Relaxed structures from a DFT study of a free-standing (010) film of 6 cation layers cut from monoclinic (P21/c) HfO2; with 2 HCl taken up on each face per 26 Å² cell

They can include metastable forms, forms that only their symmetry keeps from distorting, and reference structures, such as a clean host or a free molecule. Many lattices were held, and may come from another functional. Learned potentials proposed many of the starting structures, and made any amorphous part.

A film (4 Cl, 4 H, 12 Hf and 24 O atoms), relaxed in r2SCAN+rVV10:
44
Lattice="5.0868 0 0 0.8486 5.1799 0 0 0 31.7" pbc="T T F"
Cl 0.747 0.685 6.981
Cl 3.353 2.768 7.46
H 3.747 0.371 7.695
H 1.277 3.983 7.902
O 3.258 0.206 8.517
O 0.996 3.46 8.676
Hf 1.704 1.526 9.093
Hf 4.284 3.689 9.651
O 5.062 1.721 10.158
O 2.236 0.07 10.663
O 2.741 2.641 10.66
O 5.4 4.3 11.215
Hf 3.874 1.06 11.726
Hf 2.098 4.094 12.185
O 0.519 0.835 12.786
O 3.234 2.485 13.182
O 3.657 5.08 13.314
O 0.963 3.43 13.761
Hf 1.668 1.502 14.34
Hf 4.291 3.657 14.77
O 4.995 1.723 15.361
O 2.298 0.086 15.813
O 2.722 2.676 15.887
O 5.42 4.312 16.339
Hf 3.867 1.067 16.93
Hf 2.092 4.092 17.36
O 0.538 0.839 17.939
O 3.232 2.489 18.386
O 3.658 5.074 18.518
O 0.943 3.424 18.914
Hf 1.673 1.503 19.515
Hf 4.297 3.649 19.973
O 4.975 1.709 20.484
O 2.316 0.049 21.04
O 2.659 2.659 21.037
O 5.485 4.31 21.542
Hf 3.859 1.097 22.048
Hf 2.127 4.114 22.607
O 0.571 0.868 23.024
O 3.681 2.794 23.183
H 0.852 1.392 23.798
H 4.17 2.959 24.005
Cl 2.928 0.176 24.24
Cl 1.17 3.274 24.719
